Relaxed surfaces of Li2PbSn2MgO8 (P43212)

Miller indices refer to the conventional cell with roughly a = 8.7 Å, c = 8.7 Å. A slab's termination, or an adsorbate's site, needn't be the most stable one. Unless it was free, the lattice is the bulk crystal's, which may come from another functional.

A (100) slab with H added as an adsorbate (1 H, 8 Li, 4 Mg, 32 O, 4 Pb and 8 Sn atoms, net moment 1 μB), relaxed in r2SCAN with the first 15 atoms held:
57
Lattice="8.8029 0 0 0 8.8425 0 0 0 23.1998" pbc="T T F"
Li 4.818 0.814 6.819
O 1.981 0.892 6.949
O 6.428 5.274 6.872
O 0.105 7.812 6.914
O 8.603 2.987 6.955
O 4.536 3.101 6.969
Mg 6.536 3.264 7.047
Sn 8.756 0.966 7.115
Pb 4.405 5.206 7.114
O 2.344 5.707 7.112
O 6.691 1.123 7.172
Sn 2.109 7.731 7.231
O 4.172 7.798 7.183
Li 7.596 6.584 7.895
Li 3.181 2.278 8.122
O 6.676 3.216 9.146
Pb 0.036 3.407 9.076
O 8.645 1.137 9.174
O 4.322 5.677 9.245
O 4.491 0.964 9.269
Sn 6.527 1.19 9.271
O 0.127 5.527 9.345
Mg 2.264 5.543 9.342
O 2.295 7.641 9.261
Sn 4.363 7.727 9.273
O 6.463 7.882 9.275
O 2.162 3.441 9.36
Li 5.465 4.378 10.3
Li 1.17 0.034 10.487
O 6.496 1.069 11.332
O 4.344 3.213 11.445
O 0.152 3.457 11.364
O 2.124 5.384 11.416
Sn 0.096 5.541 11.413
O 4.504 7.84 11.357
Mg 4.343 1.099 11.462
Sn 2.256 3.258 11.464
Pb 6.638 7.8 11.469
O 2.306 1.236 11.586
O 6.767 5.573 11.559
O 8.734 7.579 11.552
Li 3.334 6.715 12.466
Li 7.817 2.055 12.796
Sn 4.542 3.258 13.482
O 2.513 3.503 13.526
O 8.694 5.584 13.533
O 4.442 1.264 13.554
Sn 6.71 5.264 13.599
Mg 0.14 7.669 13.611
O 6.576 3.295 13.741
O 2.081 7.398 13.711
O 0.054 0.762 13.761
O 6.81 7.402 13.832
Pb 2.202 0.768 13.883
O 4.743 5.27 13.872
Li 1.892 5.375 13.932
H 6.14 7.912 14.306

A (100) slab with H added as an adsorbate (1 H, 8 Li, 4 Mg, 32 O, 4 Pb and 8 Sn atoms, net moment 1 μB), relaxed in r2SCAN with the first 15 atoms held:
57
Lattice="8.8029 0 0 0 8.8425 0 0 0 23.1998" pbc="T T F"
Li 4.818 0.814 6.819
O 1.981 0.892 6.949
O 6.428 5.274 6.872
O 0.105 7.812 6.914
O 8.603 2.987 6.955
O 4.536 3.101 6.969
Mg 6.536 3.264 7.047
Sn 8.756 0.966 7.115
Pb 4.405 5.206 7.114
O 2.344 5.707 7.112
O 6.691 1.123 7.172
Sn 2.109 7.731 7.231
O 4.172 7.798 7.183
Li 7.596 6.584 7.895
Li 3.181 2.278 8.122
O 6.673 3.222 9.135
Pb 0.025 3.42 9.063
O 4.483 0.984 9.246
O 8.65 1.148 9.174
O 4.315 5.681 9.247
Sn 6.531 1.19 9.27
O 0.138 5.528 9.333
O 2.294 7.645 9.259
Sn 4.367 7.732 9.283
O 6.458 7.904 9.312
O 2.153 3.442 9.367
Mg 2.264 5.557 9.359
Li 5.492 4.426 10.284
Li 1.149 0.005 10.478
O 6.469 1.14 11.324
O 4.463 7.902 11.348
Mg 4.331 1.144 11.373
O 4.306 3.235 11.424
O 0.127 3.458 11.365
Sn 0.05 5.567 11.402
Sn 2.211 3.274 11.452
O 2.094 5.377 11.458
O 6.748 5.571 11.51
O 8.738 7.603 11.499
O 2.314 1.255 11.625
Pb 6.61 7.863 11.555
Li 3.399 6.766 12.561
Li 7.784 2.195 12.697
Sn 4.527 3.439 13.416
O 4.558 1.356 13.53
O 8.691 5.581 13.511
O 2.515 3.432 13.553
Sn 6.644 5.472 13.577
Mg 0.014 7.695 13.579
O 8.73 0.829 13.686
O 4.62 5.433 13.704
O 1.992 7.482 13.735
O 6.758 7.487 13.691
O 6.497 3.483 13.822
Pb 2.025 0.824 13.869
Li 1.802 5.389 13.887
H 5.325 0.951 13.957

A (100) slab with H added as an adsorbate (1 H, 8 Li, 4 Mg, 32 O, 4 Pb and 8 Sn atoms, net moment 1 μB), relaxed in r2SCAN with the first 15 atoms held:
57
Lattice="8.8029 0 0 0 8.8425 0 0 0 23.1998" pbc="T T F"
Li 4.818 0.814 6.819
O 1.981 0.892 6.949
O 6.428 5.274 6.872
O 0.105 7.812 6.914
O 8.603 2.987 6.955
O 4.536 3.101 6.969
Mg 6.536 3.264 7.047
Sn 8.756 0.966 7.115
Pb 4.405 5.206 7.114
O 2.344 5.707 7.112
O 6.691 1.123 7.172
Sn 2.109 7.731 7.231
O 4.172 7.798 7.183
Li 7.596 6.584 7.895
Li 3.181 2.278 8.122
O 6.671 3.218 9.136
Pb 0.019 3.427 9.058
O 4.479 0.982 9.249
O 8.648 1.147 9.171
O 4.313 5.684 9.246
Sn 6.53 1.181 9.268
O 0.136 5.545 9.315
Mg 2.264 5.556 9.348
O 2.294 7.646 9.258
Sn 4.369 7.733 9.289
O 6.452 7.906 9.349
O 2.144 3.447 9.365
Li 5.477 4.428 10.283
Li 1.134 0.014 10.447
O 6.464 1.156 11.322
O 0.11 3.48 11.34
Mg 4.32 1.161 11.382
O 4.285 3.253 11.402
O 2.085 5.396 11.447
Sn 0.043 5.604 11.375
O 4.441 7.904 11.363
Sn 2.2 3.285 11.454
O 6.747 5.594 11.5
O 8.723 7.647 11.517
O 2.258 1.249 11.614
Pb 6.575 7.888 11.623
Li 7.697 2.252 12.51
Li 3.404 6.703 12.527
Sn 4.542 3.342 13.42
O 4.469 1.344 13.506
O 2.476 3.437 13.538
O 8.723 5.569 13.485
Sn 6.666 5.42 13.561
Mg 0.06 7.68 13.562
O 8.708 0.866 13.713
O 6.559 3.43 13.742
O 4.646 5.341 13.73
O 6.808 7.431 13.727
O 2.019 7.514 13.718
Pb 2.34 0.804 13.839
Li 1.791 5.267 13.855
H 8.298 1.201 14.519

A (100) slab with H added as an adsorbate (1 H, 8 Li, 4 Mg, 32 O, 4 Pb and 8 Sn atoms, net moment 1 μB), relaxed in r2SCAN with the first 15 atoms held:
57
Lattice="8.8029 0 0 0 8.8425 0 0 0 23.1998" pbc="T T F"
Li 4.818 0.814 6.819
O 1.981 0.892 6.949
O 6.428 5.274 6.872
O 0.105 7.812 6.914
O 8.603 2.987 6.955
O 4.536 3.101 6.969
Mg 6.536 3.264 7.047
Sn 8.756 0.966 7.115
Pb 4.405 5.206 7.114
O 2.344 5.707 7.112
O 6.691 1.123 7.172
Sn 2.109 7.731 7.231
O 4.172 7.798 7.183
Li 7.596 6.584 7.895
Li 3.181 2.278 8.122
Pb 0.013 3.427 9.05
O 6.664 3.215 9.137
O 8.644 1.15 9.174
O 4.313 5.681 9.244
O 4.481 0.974 9.273
Sn 6.527 1.184 9.288
O 2.155 3.468 9.301
O 0.126 5.545 9.299
Mg 2.251 5.572 9.311
O 2.296 7.651 9.257
Sn 4.376 7.728 9.298
O 6.466 7.908 9.359
Li 5.495 4.425 10.273
Li 1.131 0.027 10.456
O 0.143 3.475 11.312
Mg 4.302 1.11 11.433
O 6.463 1.137 11.358
O 4.314 3.241 11.397
Sn 2.242 3.306 11.361
O 2.101 5.397 11.405
Sn 0.045 5.58 11.362
O 4.456 7.868 11.373
O 6.746 5.588 11.487
O 8.776 7.609 11.549
O 2.258 1.286 11.575
Pb 6.611 7.877 11.628
Li 3.431 6.576 12.468
Li 7.733 2.137 12.727
Sn 4.552 3.33 13.412
O 2.453 3.442 13.489
Sn 6.664 5.405 13.547
O 8.708 5.525 13.47
O 4.354 1.35 13.557
Mg 0.099 7.646 13.62
O 0.019 0.77 13.739
O 6.549 3.421 13.745
O 4.639 5.327 13.725
O 6.82 7.411 13.727
Pb 2.109 1.149 13.845
Li 1.724 5.189 13.84
O 2.077 7.182 13.904
H 2.642 7.314 14.671

A (100) slab (8 Li, 4 Mg, 32 O, 4 Pb and 8 Sn atoms), relaxed in r2SCAN with the first 15 atoms held:
56
Lattice="8.8029 0 0 0 8.8425 0 0 0 23.1998" pbc="T T F"
Li 4.818 0.814 6.819
O 1.981 0.892 6.949
O 6.428 5.274 6.872
O 0.105 7.812 6.914
O 8.603 2.987 6.955
O 4.536 3.101 6.969
Mg 6.536 3.264 7.047
Sn 8.756 0.966 7.115
Pb 4.405 5.206 7.114
O 2.344 5.707 7.112
O 6.691 1.123 7.172
Sn 2.109 7.731 7.231
O 4.172 7.798 7.183
Li 7.596 6.584 7.895
Li 3.181 2.278 8.122
O 6.667 3.21 9.14
Pb 0.011 3.437 9.058
O 4.496 0.978 9.241
O 8.65 1.145 9.171
O 4.312 5.68 9.248
Sn 6.544 1.173 9.284
O 2.149 3.475 9.324
O 0.126 5.551 9.328
Mg 2.252 5.572 9.338
O 2.293 7.647 9.253
Sn 4.373 7.727 9.288
O 6.459 7.898 9.35
Li 5.49 4.417 10.298
Li 1.1 8.838 10.388
Mg 4.335 1.151 11.344
O 0.128 3.474 11.332
O 6.46 1.132 11.355
O 2.277 1.257 11.433
O 4.296 3.226 11.427
Sn 2.215 3.305 11.395
O 2.091 5.399 11.443
Sn 0.041 5.592 11.398
O 4.438 7.897 11.358
O 6.738 5.566 11.509
O 8.725 7.629 11.541
Pb 6.578 7.859 11.624
Li 3.409 6.702 12.558
Li 7.798 2.163 12.787
Sn 4.478 3.311 13.45
O 2.416 3.378 13.496
O 8.696 5.54 13.505
Pb 2.186 0.785 13.57
O 4.245 1.285 13.565
Sn 6.633 5.387 13.566
Mg 0.056 7.684 13.635
O 4.607 5.314 13.733
O 6.789 7.406 13.725
O 2.06 7.524 13.717
O 0.164 0.852 13.814
O 6.482 3.389 13.77
Li 1.773 5.243 13.853
